Relaxed crystal structures

Cs2ThI6 (P-3m1), relaxed in PBE:
{"group": "P-3m1", "cell": {"a": 8.663, "c": 7.244}, "sites": [["Cs", "2d", "1/3", "2/3", 0.223], ["Th", "1a", 0, 0, 0], ["I", "6i", 0.1688, 0.8312, 0.759]]}

Cs3RbTe (Pm-3m), relaxed in PBE:
{"group": "Pm-3m", "cell": {"a": 7.559}, "sites": [["Rb", "1a", 0, 0, 0], ["Te", "1b", 0.5, 0.5, 0.5], ["Cs", "3c", 0, 0.5, 0.5]]}

Cs3NaTe (Pnma), no spin, relaxed in PBE:
{"group": "Pnma", "cell": {"a": 10.445, "b": 14.744, "c": 10.238}, "sites": [["Na", "4c", 0.049, 0.25, 0.9847], ["Te", "4b", 0, 0, 0.5], ["Cs", "4c", 0.4883, 0.25, 0.0669], ["Cs", "8d", 0.2944, 0.0345, 0.7041]]}

Cs3TeI (R-3), relaxed in PBE:
{"group": "R-3", "cell": {"a": 9.774, "c": 25.519}, "sites": [["I", "6c", 0, 0, 0.3582], ["Te", "6c", 0, 0, 0.148], ["Cs", "18f", 0.2978, 0.0171, 0.2457]]}

CsInI4 (P6222), relaxed in PBE:
{"group": "P6_222", "cell": {"a": 12.327, "c": 10.242}, "sites": [["Cs", "3c", 0.5, 0, 0], ["In", "3d", 0.5, 0, 0.5], ["I", "12k", 0.441, 0.1408, 0.3356]]}

CsTlI4 (P6222), relaxed in PBE:
{"group": "P6_222", "cell": {"a": 12.39, "c": 10.235}, "sites": [["Cs", "3c", 0.5, 0, 0], ["Tl", "3d", 0.5, 0, 0.5], ["I", "12k", 0.4398, 0.143, 0.3283]]}

CsPaI6 (I41), relaxed in PBE:
{"group": "I4_1", "cell": {"a": 8.534, "c": 34.15}, "sites": [["Pa", "4a", 0, 0, 0], ["Cs", "4a", 0, 0, 0.1571], ["I", "8b", 0.1278, 0.788, 0.0605], ["I", "8b", 0.2961, 0.1794, 0.0002], ["I", "8b", 0.1194, 0.7849, 0.9388]]}
